Relaxed structures: Immm K2PtS2(001) on P21/c TaON(100)

2 cells of K2PtS2(001) on 2 of TaON(100), with [100] along [011]; the film is strained by +2.9% and −0.7% in the plane and −0.5% along its normal. The learned potential PET-MAD placed the film on the substrate, for up to three pairs of terminations. DFT then relaxed up to 6 Å on each side of the interface, with the rest of the substrate held and the rest of the film rigid, and the same atoms of each slab alone.

The interface (20 K, 32 N, 32 O, 10 Pt, 20 S and 32 Ta atoms), relaxed in r2SCAN+rVV10:
146
Lattice="5.0313 5.1739 0 -5.0313 5.1739 0 0 0 56" pbc="T T F"
O 1.349 2.797 6.603
O -3.862 5.383 6.604
O 1.169 5.383 6.604
O 1.348 7.971 6.603
Ta 0.358 3.987 7.748
Ta -2.874 6.575 7.745
Ta 2.157 6.575 7.745
Ta 0.358 9.161 7.748
N -1.252 2.757 8.338
N -1.264 5.346 8.336
N 3.767 5.346 8.336
N -1.252 7.931 8.338
N 1.22 2.645 9.091
N -3.737 5.233 9.09
N 1.295 5.233 9.09
N 1.22 7.819 9.091
Ta -0.277 1.399 9.705
Ta -2.238 3.986 9.703
Ta 2.793 3.986 9.703
Ta -0.277 6.573 9.705
O -1.636 2.288 10.831
O -0.88 4.875 10.83
O 4.152 4.875 10.83
O -1.636 7.462 10.831
O 0.858 1.373 11.484
O -3.372 3.96 11.482
O 1.659 3.96 11.482
O 0.857 6.547 11.484
Ta 0.225 4.829 12.588
Ta -2.74 7.416 12.588
Ta 2.291 7.416 12.588
Ta 0.225 10.003 12.588
N -1.226 3.582 13.319
N -1.29 6.169 13.319
N 3.742 6.169 13.319
N -1.226 8.756 13.319
N 1.226 3.473 13.878
N -3.742 6.06 13.878
N 1.29 6.06 13.878
N 1.226 8.647 13.878
Ta -0.225 2.226 14.609
Ta -2.291 4.813 14.609
Ta 2.74 4.813 14.609
Ta -0.225 7.4 14.609
O -1.652 3.083 15.733
O -0.864 5.67 15.733
O 4.168 5.67 15.733
O -1.652 8.257 15.733
O 0.864 2.208 16.351
O -3.379 4.795 16.351
O 1.652 4.795 16.351
O 0.864 7.382 16.351
Ta 0.225 0.478 17.475
Ta -2.74 3.065 17.475
Ta 2.291 3.065 17.475
Ta 0.225 5.652 17.475
N -1.29 1.818 18.207
N -1.226 4.405 18.207
N 3.805 4.405 18.207
N -1.29 6.992 18.207
N 1.29 1.709 18.766
N -3.805 4.296 18.766
N 1.226 4.296 18.766
N 1.29 6.883 18.766
Ta -0.225 3.049 19.497
Ta -2.291 5.636 19.497
Ta 2.74 5.636 19.497
Ta -0.225 8.223 19.497
O -0.854 1.324 20.608
O -1.656 3.912 20.614
O 3.369 3.91 20.607
O -0.859 6.497 20.613
O 0.882 3.017 21.256
O -3.393 5.606 21.259
O 1.633 5.608 21.256
O 0.877 8.196 21.258
Ta 0.268 1.32 22.374
Ta -2.78 3.906 22.38
Ta 2.247 3.908 22.374
Ta 0.263 6.495 22.38
N 3.807 5.23 22.95
N -1.28 2.646 22.972
N -1.229 5.233 22.999
N -1.3 7.816 22.974
N 1.264 2.58 23.772
N -3.781 5.165 23.769
N 1.245 5.164 23.761
N 1.27 7.749 23.755
Ta -0.355 3.918 24.321
Ta -2.161 6.542 24.325
Ta 2.87 6.506 24.305
Ta -0.358 9.133 24.311
O -1.259 2.563 25.491
O -1.304 5.138 25.522
O 3.699 5.127 25.465
O -1.142 7.704 25.483
K -2.44 3.801 27.532
K -0.121 6.476 27.556
Pt -0.041 1.284 29.247
Pt 2.49 3.861 29.245
S 2.645 6.22 29.24
S -0.197 9.274 29.227
S 0.149 3.647 29.28
S -2.733 6.672 29.265
K -2.556 3.871 31.043
K -0.037 6.464 31.046
K 1.221 2.577 32.108
K 3.736 5.165 32.091
S -1.455 2.793 33.895
S -3.652 4.954 33.896
Pt -1.296 5.167 33.892
S 1.06 5.38 33.895
S -1.136 7.541 33.896
Pt 1.219 7.754 33.892
K 1.218 2.581 35.672
K 3.733 5.168 35.672
K -2.553 3.876 36.75
K -0.038 6.463 36.75
Pt -0.039 1.287 38.525
S 0.121 3.661 38.529
Pt 2.477 3.874 38.525
S 2.637 6.247 38.529
S -2.713 6.673 38.527
S -0.198 9.26 38.527
K -2.556 3.874 40.304
K -0.04 6.461 40.304
K 1.22 2.583 41.382
K 3.736 5.169 41.382
S -1.455 2.793 43.159
S -3.652 4.954 43.161
Pt -1.296 5.167 43.157
S 1.06 5.38 43.159
S -1.136 7.541 43.161
Pt 1.219 7.754 43.157
K 1.217 2.579 44.97
K 3.733 5.165 44.97
K -2.557 3.878 45.959
K -0.041 6.465 45.959
S 0.125 3.659 47.846
S 2.64 6.246 47.846
S -2.717 6.671 47.849
S -0.202 9.258 47.849
Pt -0.04 1.285 47.852
Pt 2.476 3.872 47.852
K -2.551 3.874 49.335
K -0.035 6.461 49.335

The strained slab of Immm K2PtS2(001) alone (20 K, 10 Pt and 20 S atoms), relaxed in r2SCAN+rVV10:
50
Lattice="5.0313 5.1739 0 -5.0313 5.1739 0 0 0 35.84" pbc="T T F"
K -2.564 3.892 7.113
K -0.049 6.477 7.113
Pt -0.048 1.304 8.579
S 0.115 3.677 8.593
Pt 2.467 3.891 8.579
S 2.631 6.264 8.593
S -2.727 6.692 8.594
S -0.212 9.28 8.593
K -2.564 3.89 10.468
K -0.048 6.482 10.468
K 1.209 2.597 11.439
K 3.725 5.183 11.439
S -1.466 2.808 13.278
S -3.662 4.97 13.28
Pt -1.306 5.183 13.276
S 1.05 5.395 13.278
S -1.147 7.556 13.28
Pt 1.209 7.77 13.276
K 1.207 2.596 15.055
K 3.723 5.183 15.055
K -2.564 3.892 16.134
K -0.048 6.478 16.134
Pt -0.049 1.302 17.908
S 0.111 3.676 17.912
Pt 2.467 3.889 17.908
S 2.627 6.263 17.912
S -2.723 6.689 17.91
S -0.208 9.276 17.91
K -2.566 3.89 19.687
K -0.05 6.477 19.687
K 1.21 2.598 20.766
K 3.725 5.185 20.766
S -1.466 2.808 22.543
S -3.662 4.97 22.544
Pt -1.306 5.183 22.54
S 1.05 5.395 22.543
S -1.147 7.556 22.544
Pt 1.209 7.77 22.54
K 1.207 2.594 24.354
K 3.723 5.181 24.354
K -2.567 3.893 25.342
K -0.051 6.48 25.342
Pt -0.05 1.3 27.235
S 0.114 3.674 27.23
Pt 2.466 3.887 27.235
S 2.63 6.261 27.23
S -2.728 6.686 27.233
S -0.212 9.273 27.233
K -2.561 3.89 28.718
K -0.045 6.476 28.718
